Relaxed structures: amorphous SiO2/HfO2 with an oxide layer of 75% Al and 25% Yb

Each slab has the added oxide between SiO2 below and HfO2 above. Learned potentials melted, quenched and relaxed it. DFT then relaxed only its middle, for up to 12 steps.

A slab (Al6Hf24O108Si24Yb2), relaxed in r2SCAN:
164
Lattice="10.5 0 0 0 10.5 0 0 0 29" pbc="T T F"
O 7.487 4.775 5.383
O 4.785 4.361 5.492
O 6.222 2.207 5.655
O 9.976 4.324 5.816
O 9.567 6.902 5.848
O 2.153 3.563 5.852
Si 6.265 3.812 5.941
O 0.274 1.742 6.141
Si 8.825 5.439 6.145
O 1.538 8.068 6.068
O 9.984 9.557 6.237
O 6.051 10.086 6.215
O 8.296 1.01 6.308
Si 0.625 3.317 6.386
Si 3.409 4.463 6.375
O 2.889 5.972 6.396
O 4.306 8.141 6.472
Si 6.728 1.001 6.638
Si 10.488 8.053 6.586
Si 9.77 0.587 6.729
Si 2.859 7.511 6.836
Si 5.507 8.925 7.218
O 6.395 3.799 7.561
O 8.242 5.737 7.632
O 6.797 7.999 7.656
O 0.604 3.731 7.94
O 3.838 4.085 7.909
O 0.049 7.833 8.237
O 9.853 0.628 8.336
O 6.477 1.127 8.266
Si 7.15 6.618 8.449
O 2.609 7.785 8.42
O 4.895 9.647 8.536
Si 5.287 4.387 8.571
O 5.663 5.964 8.637
Si 5.281 0.547 9.233
Si 1.277 8.108 9.233
O 3.985 1.536 9.279
Si 0.959 3.374 9.512
Si 0.262 0.421 9.648
O 1.284 9.683 9.581
O 1.105 1.768 9.757
O 5.156 3.73 10.028
O 2.478 3.777 9.995
O 7.634 6.906 10.001
Si 3.776 2.845 10.218
O 1.163 7.096 10.457
O 10.463 3.984 10.592
O 5.715 0.353 10.772
O 9.821 0.22 10.935
Si 7.545 7.497 11.51
O 3.821 2.447 11.787
O 8.892 8.367 11.812
O 6.293 8.511 11.753
Si 1.683 7.216 11.983
O 3.286 7.114 12.098
Si 6.214 10.111 12.114
Si 9.143 9.942 12.163
O 7.724 0.147 12.43
O 1.315 8.76 12.354
Yb 0.191 4.171 12.612
O 7.399 6.32 12.665
O 6.293 2.773 12.786
Si 4.715 3.193 12.898
O 0.923 6.093 12.864
O 4.368 4.733 13.031
O 1.94 0.753 13.229
O 8.907 3.453 13.421
Al 3.989 6.374 13.453
Si 1.15 9.887 13.468
O 10.027 10.154 13.512
O 5.463 10.428 13.502
Si 7.432 3.159 13.874
Si 6.942 6.064 14.212
O 4.177 2.447 14.275
Al 2.474 1.842 14.417
O 1.281 3.179 14.392
O 5.454 6.675 14.505
O 6.762 4.467 14.599
O 2.999 6.848 14.889
O 1.626 9.326 14.892
Al 6.324 0.257 14.985
O 7.384 2.007 15.138
O 7.964 6.565 15.32
O 7.468 9.611 15.472
O 0.344 5.804 15.787
O 3.26 4.308 15.943
Hf 1.516 7.715 15.941
Hf 1.237 4.106 16.144
O 2.757 1.605 16.197
O 9.995 8.111 16.227
O 5.197 0.789 16.253
Hf 4.514 2.785 16.311
Al 9.303 6.458 16.345
Yb 4.328 6.143 16.396
Al 8.854 9.448 16.41
Al 8.537 2.148 16.554
O 9.656 3.507 16.854
O 9.274 0.603 16.958
O 2.376 6.331 17.342
O 5.387 4.396 17.378
O 2.211 9.065 17.38
Hf 3.698 0.117 17.538
O 4.827 8.843 17.539
O 8.925 5.977 18.049
O 1.688 3.81 18.125
O 7.759 2.307 18.198
O 8.624 9.03 18.174
O 4.421 2.1 18.337
O 2.003 0.774 18.691
Hf 8.936 3.957 18.879
Hf 8.739 0.49 19.023
Hf 5.309 3.661 19.217
Hf 1.91 5.848 19.161
O 0.541 7.415 19.255
Hf 1.713 9.113 19.298
O 10.048 2.186 19.389
Hf 8.759 7.547 19.401
Hf 5.068 8.271 19.381
Hf 1.459 2.435 19.477
O 6.836 7.323 19.515
O 3.312 7.319 19.564
O 7.129 4.46 19.743
O 3.712 9.891 19.713
O 3.621 4.644 19.784
O 0.118 4.786 19.832
O 10.457 10.038 19.831
O 7.096 10.31 19.844
O 1.817 3.447 21.401
O 5.319 3.443 21.399
O 8.814 3.446 21.398
O 1.821 8.697 21.405
O 5.315 8.695 21.399
O 8.816 8.694 21.402
O 1.817 0.724 21.597
O 5.315 0.723 21.598
O 8.816 0.721 21.595
O 1.817 5.975 21.596
O 5.317 5.972 21.593
O 8.817 5.973 21.596
Hf 0.066 4.862 21.883
Hf 3.567 4.86 21.882
Hf 7.066 4.86 21.882
Hf 0.066 10.111 21.886
Hf 3.566 10.109 21.887
Hf 7.064 10.11 21.884
Hf 1.816 2.197 22.986
Hf 5.316 2.197 22.986
Hf 8.815 2.198 22.983
Hf 1.818 7.446 22.988
Hf 5.317 7.447 22.984
Hf 8.817 7.447 22.987
O 0.066 1.052 23.41
O 3.564 1.05 23.412
O 7.066 1.052 23.408
O 0.063 3.494 23.357
O 3.567 3.492 23.357
O 7.066 3.494 23.36
O 0.068 6.301 23.41
O 3.568 6.299 23.408
O 7.067 6.301 23.408
O 0.066 8.742 23.361
O 3.57 8.742 23.363
O 7.064 8.743 23.358

A slab (Al6Hf24O108Si24Yb2), relaxed in r2SCAN:
164
Lattice="10.5 0 0 0 10.5 0 0 0 29" pbc="T T F"
O 8.751 1.072 5.399
O 0.899 1.515 5.515
O 9.747 3.645 5.606
O 7.981 8.925 5.676
O 6.188 0.344 5.876
O 3.649 1.097 5.93
O 9.071 6.394 5.883
Si 9.928 2.061 5.986
Si 7.746 10.481 6.116
O 7.373 4.471 6.255
Si 8.949 4.845 6.388
Si 2.13 1.106 6.514
Si 8.864 7.868 6.558
O 10.311 8.581 6.637
Si 5.07 1.144 6.729
O 5.533 2.681 6.895
O 1.906 10.106 7.09
Si 6.373 3.944 7.405
O 9.815 1.931 7.615
O 2.064 2.247 7.647
O 8.029 0.079 7.722
O 5.334 5.141 7.746
Si 0.784 9.171 7.774
O 9.45 4.824 7.945
O 8.181 7.773 8.043
O 4.922 0.519 8.229
O 1.421 7.861 8.459
Si 9.256 0.728 8.554
O 7.304 3.575 8.699
O 10.433 10.126 8.786
O 3.167 4.187 8.896
Si 4.35 5.271 9.015
Si 2.384 2.801 9.111
O 3.718 6.763 9.094
Si 8.54 4.473 9.253
Si 7.921 7.423 9.594
Si 2.33 7.347 9.659
Si 4.74 0.934 9.777
O 7.921 5.848 9.806
O 3.451 1.877 9.892
O 8.725 1.203 9.984
O 1.133 2.874 10.113
O 6.113 1.617 10.254
O 1.488 6.144 10.341
O 6.578 8.057 10.338
O 5.127 4.921 10.405
O 9.307 3.809 10.481
O 2.567 8.498 10.732
O 4.49 10.195 10.737
O 8.889 8.141 10.76
Si 7.469 1.246 11.028
Si 0.117 3.307 11.286
Si 7.539 8.706 11.534
Si 3.444 9.448 11.704
O 7.391 10.263 11.697
Si 1.681 5.739 11.888
Si 4.747 4.885 11.979
O 7.679 2.222 12.247
O 0.648 4.556 12.184
O 3.185 5.275 12.158
O 10.336 2.216 12.461
O 2.449 10.375 12.545
O 4.469 8.512 12.577
O 5.031 3.502 12.73
O 5.578 6.067 12.73
O 1.356 7.034 12.777
O 7.153 8.087 13.07
Si 5.521 7.559 13.305
O 9.823 8.863 13.417
Al 8.834 2.404 13.514
Si 0.566 7.887 13.841
Yb 0.926 0.381 13.867
O 7.76 3.566 14.393
Hf 5.689 2.913 14.483
Al 8.627 8.001 14.614
O 9.562 1.287 14.701
O 1.507 8.856 14.699
O 6.696 1.173 14.883
O 10.227 6.957 14.878
O 5.18 7.599 14.874
O 4.1 2.107 15.336
O 2.25 5.73 15.419
O 5.544 4.625 15.585
O 7.78 6.775 15.617
O 2.115 0.401 15.809
O 9.834 4.488 15.846
O 8.306 9.301 15.774
Al 0.572 5.692 15.894
Hf 7.929 4.773 16.012
Hf 4.101 6.058 16.016
Hf 8.127 0.955 16.107
Al 1.929 9.189 16.381
Si 3.122 1.553 16.491
Yb 6.294 8.726 16.525
O 3.218 8.104 16.846
O 2.14 2.771 16.969
O 7.784 2.78 17.085
O 5.397 7.008 17.346
O 6.956 0.092 17.502
O 0.256 6.315 17.545
O 0.576 8.943 17.523
O 3.815 0.833 17.746
O 3.571 5.558 17.895
O 0.001 0.969 17.97
O 7.622 5.232 18.055
Hf 9.397 7.858 18.087
O 7.406 8.051 18.35
Hf 0.959 2.587 18.508
Al 6.545 6.5 18.561
Hf 3.703 7.713 18.767
Hf 7.696 3.261 18.991
O 9.871 3.816 18.978
O 5.158 9.155 19.067
O 5.718 3.675 19.268
O 2.602 9.397 19.253
Hf 0.665 10.157 19.269
Al 4.052 0.106 19.371
Hf 0.522 5.481 19.364
O 9.265 9.393 19.37
Hf 7.145 10.191 19.398
O 2.038 4.025 19.52
Hf 4.024 4.589 19.525
O 8.38 1.484 19.663
O 9.434 6.724 19.737
O 1.868 1.321 19.799
O 5.269 6.435 19.795
O 2.153 6.708 19.817
O 5.573 1.001 19.88
O 0.303 0.09 21.428
O 3.804 0.085 21.426
O 7.308 0.083 21.426
O 0.31 5.34 21.433
O 3.802 5.333 21.43
O 7.303 5.334 21.428
O 0.305 2.618 21.619
O 3.805 2.611 21.622
O 7.307 2.61 21.622
O 0.307 7.866 21.622
O 3.805 7.86 21.624
O 7.307 7.86 21.623
Hf 2.053 1.499 21.908
Hf 5.555 1.497 21.91
Hf 9.057 1.498 21.911
Hf 2.055 6.747 21.917
Hf 5.555 6.747 21.913
Hf 9.057 6.749 21.912
Hf 0.306 4.084 23.014
Hf 3.805 4.082 23.013
Hf 7.306 4.082 23.011
Hf 0.306 9.336 23.012
Hf 3.806 9.333 23.01
Hf 7.307 9.333 23.011
O 2.054 0.128 23.381
O 5.555 0.126 23.382
O 9.054 0.126 23.386
O 2.054 2.934 23.437
O 5.556 2.934 23.436
O 9.057 2.934 23.439
O 2.056 5.377 23.393
O 5.554 5.375 23.386
O 9.053 5.376 23.383
O 2.056 8.187 23.44
O 5.556 8.185 23.437
O 9.057 8.185 23.439

A slab (Al6Hf24O108Si24Yb2), relaxed in r2SCAN:
164
Lattice="10.5 0 0 0 10.5 0 0 0 29" pbc="T T F"
O 8.5 3.417 5.068
O 6.526 1.433 5.586
Si 7.221 2.867 5.987
O 3.839 0.305 6.156
O 5.876 3.805 6.2
Si 9.366 3.855 6.457
Si 5.399 0.698 6.552
O 9.153 5.465 6.61
O 0.466 3.497 6.677
O 6.089 9.77 6.82
O 1.533 9.385 7.007
Si 2.679 0.043 7.304
O 8.234 2.994 7.339
O 3.312 3.668 7.3
O 7.688 7.738 7.398
O 1.906 1.447 7.535
Si 4.943 3.433 7.511
Si 1.785 3.06 7.602
O 5.182 1.82 7.743
Si 8.811 6.591 7.73
O 10.291 7.312 7.923
Si 6.584 8.789 7.987
Si 1.046 8.331 8.186
O 2.461 7.602 8.629
O 5.242 8.067 8.61
O 3.459 9.999 8.65
O 5.672 4.279 8.691
O 8.081 5.749 8.928
O 7.314 9.8 9.036
O 1.367 3.552 9.099
Si 3.756 8.474 9.181
O 0.505 9.265 9.4
Si 6.736 5.085 9.624
O 5.859 6.243 10.299
Si 1.789 3.905 10.648
O 3.968 8.24 10.748
Si 7.467 9.585 10.651
O 7.194 4.116 10.838
O 2.941 5.046 10.939
Si 0.061 9.489 10.938
O 8.975 9.185 10.995
O 7.057 0.531 11.208
Si 5.294 7.398 11.248
O 0.381 0.542 11.303
O 2.156 2.474 11.344
O 6.502 8.473 11.383
O 0.545 4.495 11.525
O 0.826 8.594 11.997
Si 1.212 1.522 12.257
Si 7.416 4.007 12.429
Si 3.272 5.656 12.449
O 4.621 6.594 12.497
Si 7.034 0.923 12.759
O 8.87 4.56 12.825
O 7.369 2.478 12.898
Si 10.381 4.066 12.942
O 0.129 2.447 13.081
O 2.171 6.514 13.225
O 3.407 4.251 13.306
O 6.378 4.837 13.337
O 5.625 0.6 13.427
O 2.112 0.794 13.409
O 8.211 0.076 13.488
Al 1.203 7.924 13.51
O 0.389 4.555 14.401
O 10.419 7.432 14.596
O 2.202 8.964 14.678
O 0.048 10.283 14.668
Si 1.649 0.011 14.764
Si 3.643 3.946 14.852
Si 8.96 10.453 14.902
Al 5.064 0.85 14.995
Si 6.335 5.081 14.954
O 4.263 2.435 15.229
O 6.904 6.53 15.323
O 4.703 5.081 15.374
O 8.921 1.475 15.612
O 6.966 3.772 15.641
O 2.297 3.631 15.756
Hf 0.391 6.066 15.779
O 8.297 9.283 15.776
O 4.23 10.111 15.828
O 1.887 1 16.077
Yb 0.128 2.936 16.14
Yb 3.746 8.014 16.086
O 6.223 1.052 16.335
Al 7.458 2.281 16.3
Al 7.297 7.923 16.302
O 2.263 6.371 16.429
O 9.43 4.812 16.522
Al 3.161 2.292 16.701
O 5.724 8.425 16.947
O 7.938 7.25 17.809
Hf 5.372 10.281 17.783
O 8.133 2.194 17.903
O 3.686 1.114 17.974
O 3.518 3.591 17.979
O 0.764 3.911 17.972
O 0.272 6.522 18.014
O 3.388 8.994 18.003
O 0.304 1.443 18.054
O 0.242 9.413 18.195
Hf 2.216 5.373 18.345
O 7.357 9.932 18.343
O 7.077 4.66 18.436
Hf 8.953 5.542 18.367
O 4.126 6.187 18.36
Hf 1.929 0.053 18.493
Hf 9.131 0.337 18.594
Al 5.607 5.45 18.986
O 5.739 1.692 19.343
Hf 7.338 2.905 19.61
Hf 0.301 7.944 19.626
Hf 7.402 8.239 19.581
Hf 3.905 2.58 19.657
Hf 0.405 2.825 19.658
O 2.09 6.886 19.733
Hf 3.923 7.883 19.672
O 2.081 1.572 19.863
O 5.859 6.927 19.89
O 5.378 9.4 19.865
O 9.197 4.19 19.955
O 9.059 6.927 19.953
O 9.098 1.641 20.077
O 5.378 4.119 20.133
O 2.091 4.17 20.121
O 2.045 9.394 20.123
O 9.113 9.435 20.12
O 0.327 3.022 21.741
O 3.824 3.014 21.743
O 7.321 3.018 21.746
O 0.325 8.271 21.742
O 3.826 8.266 21.734
O 7.325 8.27 21.738
O 0.327 0.298 21.928
O 3.827 0.293 21.936
O 7.327 0.297 21.931
O 0.324 5.549 21.939
O 3.825 5.54 21.93
O 7.327 5.545 21.933
Hf 2.072 4.43 22.225
Hf 5.575 4.425 22.224
Hf 9.076 4.432 22.227
Hf 2.076 9.68 22.22
Hf 5.577 9.679 22.221
Hf 9.077 9.681 22.221
Hf 0.327 1.765 23.323
Hf 3.826 1.763 23.327
Hf 7.327 1.763 23.326
Hf 0.326 7.019 23.327
Hf 3.826 7.013 23.318
Hf 7.326 7.016 23.322
O 2.074 0.615 23.749
O 5.579 0.616 23.748
O 9.077 0.615 23.749
O 2.072 3.057 23.699
O 5.571 3.058 23.703
O 9.078 3.057 23.697
O 5.576 5.867 23.744
O 2.078 8.309 23.693
O 5.575 8.308 23.692
O 9.075 8.31 23.695
O 2.078 5.868 23.75
O 9.073 5.869 23.755

A slab (Al6Hf24O108Si24Yb2), relaxed in r2SCAN:
164
Lattice="10.5 0 0 0 10.5 0 0 0 29" pbc="T T F"
O 1.021 2.878 5.517
O 8.848 3.365 5.497
O 9.662 0.844 5.647
O 8.934 8.699 5.644
O 3.728 3.622 5.682
O 1.872 5.429 5.704
O 8.555 5.945 5.726
O 5.6 1.878 5.985
Si 10.038 2.383 6.037
O 6.349 4.383 5.979
Si 2.183 3.877 6.112
Si 7.954 4.515 6.243
O 3.03 7.819 6.331
Si 5.149 3.364 6.431
Si 9.135 7.288 6.446
Si 8.817 10.15 6.379
O 4.617 9.996 6.499
O 7.244 10.468 6.496
O 0.26 7.228 6.623
Si 1.817 6.752 6.659
Si 5.798 0.552 6.875
Si 4.233 8.568 7.166
O 5.679 7.827 7.361
O 10.024 2.492 7.665
O 2.139 3.711 7.733
O 8.223 7.359 7.805
O 8.171 4.303 7.858
O 9.385 9.998 7.88
O 4.959 3.397 8.058
O 2.187 6.271 8.17
O 5.723 0.973 8.458
Si 6.803 7.678 8.53
Si 9.48 3.697 8.607
O 0.044 4.913 8.709
O 3.749 8.803 8.68
O 1.15 9.013 8.678
Si 1.66 4.864 8.765
Si 5.3 2.326 9.198
O 6.877 9.165 9.217
Si 10.202 9.527 9.162
Si 2.486 8.926 9.645
O 6.632 6.685 9.819
O 6.667 2.816 9.869
O 10.481 0.423 9.998
O 9.305 2.789 10.062
O 4.095 2.11 10.22
O 9.238 8.781 10.203
O 2.153 4.998 10.299
O 2.653 10.359 10.342
Si 7.758 9.441 10.546
O 2.378 7.713 10.678
O 7.797 0.565 10.86
Si 0.049 1.694 10.945
O 1.575 2.209 10.884
Si 7.766 2.221 10.853
Si 2.937 1.293 11.001
Si 2.082 6.263 11.373
Si 7.037 6.807 11.434
O 8.434 6.003 11.673
O 7.266 8.44 11.731
O 0.563 6.35 11.914
O 7.665 3.096 12.142
O 9.875 1.739 12.366
O 5.827 6.291 12.354
O 3.333 0.975 12.521
O 3.192 6.03 12.501
Si 9.721 5.888 12.707
O 5.886 10.48 12.942
O 10.033 4.384 13.31
Si 4.712 0.999 13.394
O 5.233 2.507 13.364
Al 8.93 2.998 13.35
Si 4.544 6.308 13.394
O 9.357 6.751 14.011
Hf 7.602 10.455 14.084
O 4.471 7.704 14.195
O 9.278 9.599 14.219
Al 6.47 3.2 14.348
O 7.882 1.875 14.378
O 4.677 5.081 14.438
O 7.805 4.292 14.508
O 4.307 0.559 14.938
Hf 9.208 5.261 15.599
Yb 9.766 8.187 15.674
O 6.754 9.902 15.725
Yb 4.793 8.922 15.795
O 5.606 3.159 15.913
Al 4.208 4.369 15.959
O 0.476 6.25 16.035
Al 4.437 1.722 16.289
O 8.175 6.651 16.439
O 3.164 3.001 16.495
O 3.767 5.49 17.233
O 9.02 4.161 17.282
O 0.806 8.455 17.335
O 3.599 0.614 17.422
O 3.34 8.387 17.377
O 8.779 8.923 17.404
O 5.924 1.339 17.483
O 6.064 8.164 17.513
O 1.025 1.338 17.631
O 8.435 1.322 17.603
Hf 1.838 6.509 17.602
O 6.406 4.968 17.745
Hf 7.206 10.128 17.823
Hf 7.177 3.06 17.864
O 1.267 4.584 17.857
Al 1.875 2.925 18.027
Al 7.074 6.638 17.97
Hf 1.924 10.04 17.974
Hf 9.851 1.282 19.048
Hf 9.992 4.679 19.033
Hf 9.778 8.325 19.038
Hf 4.586 1.262 19.129
Hf 4.69 4.959 19.052
O 0.398 6.583 19.059
Hf 4.572 8.248 19.077
O 5.637 3.078 19.223
O 5.676 10.008 19.242
O 3.124 2.88 19.335
O 8.361 6.66 19.279
O 0.419 10.029 19.343
O 0.423 2.952 19.392
O 5.714 6.617 19.408
O 8.364 3.111 19.507
O 3.133 6.572 19.45
O 8.366 10.054 19.545
O 3.127 9.992 19.573
O 4.258 1.3 21.147
O 9.505 1.297 21.128
O 4.256 4.799 21.147
O 9.505 4.792 21.132
O 4.258 8.294 21.146
O 9.506 8.298 21.13
O 1.73 1.296 21.334
O 6.977 1.293 21.331
O 1.731 4.793 21.337
O 6.976 4.795 21.325
O 1.732 8.298 21.336
O 6.977 8.293 21.322
Hf 2.848 3.044 21.633
Hf 8.094 3.045 21.61
Hf 2.849 6.546 21.63
Hf 8.096 6.544 21.609
Hf 2.846 10.047 21.629
Hf 8.094 10.044 21.608
Hf 0.253 1.294 22.718
Hf 5.513 1.292 22.729
Hf 0.257 4.791 22.72
Hf 5.513 4.794 22.726
Hf 0.257 8.295 22.717
Hf 5.514 8.291 22.724
O 4.218 3.048 23.106
O 6.661 3.045 23.142
O 9.463 3.043 23.084
O 1.403 6.544 23.146
O 4.217 6.545 23.106
O 6.662 6.544 23.14
O 9.464 6.545 23.084
O 4.217 10.047 23.101
O 6.661 10.038 23.143
O 9.461 10.05 23.083
O 1.405 3.042 23.154
O 1.402 10.044 23.15

A slab (Al6Hf24O108Si24Yb2), relaxed in r2SCAN:
164
Lattice="10.5 0 0 0 10.5 0 0 0 29" pbc="T T F"
O 0.058 4.29 5.311
O 0.013 8.662 5.303
O 9.067 2.102 5.419
O 8.322 10.027 5.382
O 1.52 6.485 5.554
O 8.272 7.332 5.577
O 2.578 8.879 5.643
O 6.614 1.457 5.7
O 2.605 4.09 5.676
O 8.034 4.657 5.773
Si 9.26 3.594 5.98
Si 1.286 8.006 6.031
Si 9.034 8.709 5.952
Si 8.101 0.973 6.056
Si 1.323 4.971 6.051
O 4.821 10.1 6.066
O 4.25 2.17 6.16
O 4.728 7.453 6.197
O 4.949 4.838 6.498
Si 3.943 8.838 6.493
Si 5.319 1.043 6.556
Si 3.852 3.66 6.588
Si 8.076 6.075 6.58
Si 5.199 6.271 7.203
O 6.773 6.34 7.464
O 9.481 3.463 7.597
O 1.049 8.034 7.644
O 9.126 8.83 7.577
O 8.233 0.871 7.678
O 1.112 4.947 7.679
O 9.29 6.03 7.662
O 5.707 0.946 8.146
O 3.523 3.583 8.148
O 3.565 8.89 8.072
Si 10.117 4.784 8.301
Si 10.39 8.672 8.579
O 4.507 6.543 8.65
Si 7.152 0.854 8.897
O 1.491 1.993 8.925
O 0.159 10.172 9.06
Si 4.036 7.958 9.329
Si 2.728 2.997 9.428
O 7.655 2.211 9.71
O 9.73 4.308 9.803
O 10.169 7.619 9.768
Si 0.737 0.913 9.898
O 7.092 10.151 9.934
O 3.915 2.283 10.32
O 2.729 8.124 10.3
O 5.385 8.198 10.267
Si 8.947 2.945 10.446
O 2.029 4.067 10.472
O 10.066 1.743 10.628
O 1.767 0.134 10.92
Si 6.694 8.964 10.935
O 8.097 8.188 11.177
O 5.044 4.537 11.327
Si 9.647 7.673 11.305
Si 1.958 9.073 11.39
Si 4.568 3.049 11.611
O 8.472 3.533 11.841
O 0.407 8.609 11.952
Si 2.168 4.43 12.073
O 9.644 6.299 12.083
O 2.796 5.863 12.347
O 6.073 9.3 12.382
O 5.609 2.177 12.472
Yb 4.866 6.189 12.548
O 3.222 3.219 12.621
Al 8.605 5.036 12.653
O 2.772 8.963 12.762
O 6.955 5.63 13.049
O 0.965 3.985 13.09
Si 6.545 9.537 13.943
Si 5.581 1.771 14.054
O 8.014 8.888 14.059
O 6.718 0.632 14.223
Hf 1.435 9.04 14.233
O 1.125 0.381 14.323
Yb 2.164 2.152 14.325
O 9.077 4.697 14.376
O 4.088 1.374 14.484
Al 0.345 4.594 14.649
O 4.807 5.536 14.625
Hf 6.89 4.944 14.928
O 5.365 9.024 14.907
O 6.127 2.999 15.044
O 1.774 5.686 15.173
O 0.009 7.824 15.174
Al 8.745 8.067 15.375
O 0.831 3.259 15.706
Al 3.466 5.215 15.742
O 7.75 6.616 15.652
O 2.726 8.7 15.684
Al 4.333 9.495 16.331
O 3.456 3.555 16.454
Hf 1.411 7.044 16.734
O 8.036 8.799 16.836
O 5.164 0.69 16.857
O 6.27 4.937 16.897
Hf 5.414 2.813 17.136
O 3.244 6.127 17.292
Hf 6.847 6.966 17.441
O 5.576 8.614 17.415
O 1.69 1.306 17.64
O 7.255 1.963 17.646
Hf 1.495 3.21 17.61
O 0.321 5.683 17.567
O 0.619 8.745 17.569
Hf 6.947 10.363 17.599
O 3.349 9.475 18.029
Al 1.704 10.105 18.083
O 8.867 0.067 18.483
O 10.165 3.39 18.492
O 8.468 6.982 18.568
O 5.01 3.537 18.892
Hf 8.742 2.089 18.974
O 5.52 6.705 18.989
Hf 3.993 5.33 19.182
Hf 9.775 8.751 19.168
Hf 9.619 5.441 19.274
O 2.313 3.988 19.428
Hf 4.637 8.57 19.355
O 6.225 10.109 19.408
O 0.906 9.975 19.652
O 7.847 3.731 19.807
O 0.215 7.068 19.855
O 3.118 6.899 20.082
O 8.348 1.202 20.708
O 0.467 1.726 20.824
O 3.578 9.516 20.811
O 0.183 4.835 20.952
O 8.467 5.97 21.004
O 5.051 5.184 21.12
O 8.639 8.801 21.06
O 5.955 8.558 21.201
Hf 1.844 0.008 21.401
Hf 1.558 3.353 21.366
Hf 6.542 3.666 21.387
O 5.848 1.744 21.542
Hf 6.984 10.404 21.469
Hf 1.45 6.615 21.623
O 0.992 8.584 21.738
O 2.871 1.904 21.893
Hf 7.122 7.088 22.149
Hf 9.542 1.589 22.311
O 8.175 3.084 22.433
O 2.486 4.81 22.372
Hf 9.331 4.897 22.529
Hf 4.33 8.724 22.604
O 7.052 5.16 22.835
O 3.033 7.138 22.83
Hf 9.715 8.868 22.77
O 0.363 0.14 22.922
Hf 4.34 5.397 22.935
O 8.364 0.045 22.977
Hf 4.457 1.494 22.974
O 0.138 3.277 22.954
O 10.414 6.557 23.015
O 3.135 10.286 23.134
O 5.648 10.305 23.095
O 4.788 3.444 23.449
O 5.419 7.11 23.368
O 8.181 7.845 23.542

A slab (Al6Hf24O108Si24Yb2), relaxed in r2SCAN:
164
Lattice="10.5 0 0 0 10.5 0 0 0 28" pbc="T T F"
O 4.976 3.59 5.011
O 7.311 4.863 5.063
O 5.118 6.359 5.071
O 6.064 8.851 5.123
O 5.819 0.955 5.212
O 8.28 0.032 5.344
O 8.697 2.614 5.317
O 0.345 1.408 5.39
O 3.318 1.573 5.489
Si 5.746 4.946 5.527
O 3.46 8.271 5.726
Si 6.719 10.214 5.748
Si 4.845 2.131 5.763
O 9.864 5.05 5.821
Si 5.002 7.804 5.801
Si 9.296 1.217 5.893
Si 8.514 4.124 5.875
Si 1.825 1.175 6.067
O 1.703 10.051 6.073
O 1.164 7.209 6.278
Si 2.095 8.552 6.553
Si 0.31 5.913 6.852
O 5.679 4.941 7.16
O 5.481 2.404 7.273
O 1.847 2.175 7.355
O 7.958 3.794 7.371
O 5.318 7.782 7.401
O 6.62 9.999 7.385
O 9.252 0.925 7.523
O 1.253 4.799 7.585
Si 6.4 3.652 7.844
O 9.771 6.56 7.878
O 2.117 8.838 8.152
Si 1.799 3.466 8.334
Si 5.643 9.071 8.334
Si 8.378 10.437 8.465
O 8.858 8.914 8.552
O 4.357 10.012 8.652
Si 9.07 7.308 9.082
O 3.128 3.273 9.286
Si 2.876 9.758 9.319
O 6.538 3.269 9.392
O 7.96 0.914 9.62
O 0.81 2.929 9.561
O 7.701 6.701 9.605
O 2.239 0.702 9.667
O 6.348 8.887 9.729
Si 2.158 2.227 10.236
O 10.115 7.188 10.296
Si 7.151 2.151 10.406
O 2.87 8.991 10.734
Al 6.892 7.653 10.835
O 6.01 1.247 11.071
O 7.982 2.889 11.538
O 2.347 2.372 11.812
O 5.715 6.893 11.803
Si 9.902 7.789 11.779
O 0.409 9.043 11.777
O 4.522 4.445 11.902
O 8.331 8.396 11.851
Si 2.009 8.836 12.119
O 4.091 0.69 12.558
Si 5.642 0.909 12.611
Al 3.053 3.825 12.614
O 1.645 4.806 12.629
Si 5.394 5.566 12.643
O 2.336 7.32 12.576
O 10.315 6.719 12.924
Al 7.44 3.351 13.123
O 6.907 5.065 13.206
Si 1.362 6.221 13.279
Al 8.1 9.591 13.304
O 6.448 10.145 13.274
O 2.147 9.756 13.403
O 6.077 2.23 13.538
O 9.114 0.438 13.652
Hf 2.613 1.097 13.834
O 4.676 5.753 14.118
O 3.357 3.089 14.207
O 8.74 2.997 14.261
O 0.756 1.838 14.448
O 8.469 8.38 14.464
Si 9.671 1.616 14.58
O 1.743 6.162 14.863
O 5.729 7.773 15.038
O 4.002 0.733 15.207
Hf 6.707 6.094 15.275
Hf 4.93 2.578 15.457
O 6.576 3.945 15.552
Hf 3.756 6.771 15.666
Yb 5.536 9.73 15.86
Si 8.874 8.288 16.009
Al 8.114 3.195 16.07
O 9.165 1.624 16.176
O 8.422 6.711 16.325
Yb 1.026 4.472 16.357
O 6.155 1.329 16.479
O 3.574 8.582 16.458
O 10.373 8.7 16.45
O 9.38 4.347 16.591
O 5.416 5.964 16.766
O 7.88 9.257 16.87
O 2.949 5.52 16.981
O 4.05 2.664 17.258
O 0.947 2.482 17.445
O 7.7 2.943 17.835
O 0.529 5.872 17.845
O 5.563 9.155 17.935
O 2.045 0.006 18.187
Hf 9.596 2.218 18.207
Hf 9.07 5.771 18.29
Hf 0.448 9.194 18.276
Hf 6.001 2.044 18.422
Hf 2.656 2.098 18.547
Hf 3.608 9.169 18.453
Al 5.649 5.857 18.57
O 7.178 6.769 18.675
Hf 2.335 5.898 18.81
O 1.927 7.955 18.754
Hf 7.344 9.082 18.787
O 9.963 0.372 18.997
O 4.37 0.687 19.047
O 4.373 7.108 19.044
O 9.619 7.731 19.002
O 7.099 0.51 19.06
O 2.235 3.954 19.068
O 9.725 4.007 19.139
O 5.371 4.104 19.065
O 3.293 2.228 20.671
O 8.544 2.224 20.67
O 3.296 5.721 20.666
O 8.543 5.726 20.666
O 3.293 9.237 20.663
O 8.542 9.236 20.662
O 0.569 2.226 20.869
O 5.819 2.223 20.86
O 0.566 5.723 20.863
O 5.817 5.719 20.867
O 0.566 9.227 20.86
O 5.816 9.222 20.863
Hf 9.953 7.476 21.15
Hf 4.7 0.473 21.152
Hf 9.95 0.476 21.154
Hf 4.7 3.969 21.157
Hf 9.952 3.972 21.158
Hf 4.706 7.471 21.153
Hf 2.038 5.723 22.249
Hf 2.037 9.228 22.247
Hf 7.288 9.225 22.249
Hf 2.037 2.224 22.257
Hf 7.284 2.22 22.253
Hf 7.288 5.72 22.251
O 3.326 0.476 22.625
O 8.575 0.472 22.627
O 3.328 3.975 22.629
O 8.576 3.975 22.626
O 3.33 7.477 22.619
O 8.58 7.477 22.619
O 0.884 0.473 22.681
O 6.133 0.473 22.678
O 0.888 3.977 22.684
O 6.136 3.968 22.682
O 0.891 7.475 22.672
O 6.141 7.471 22.678
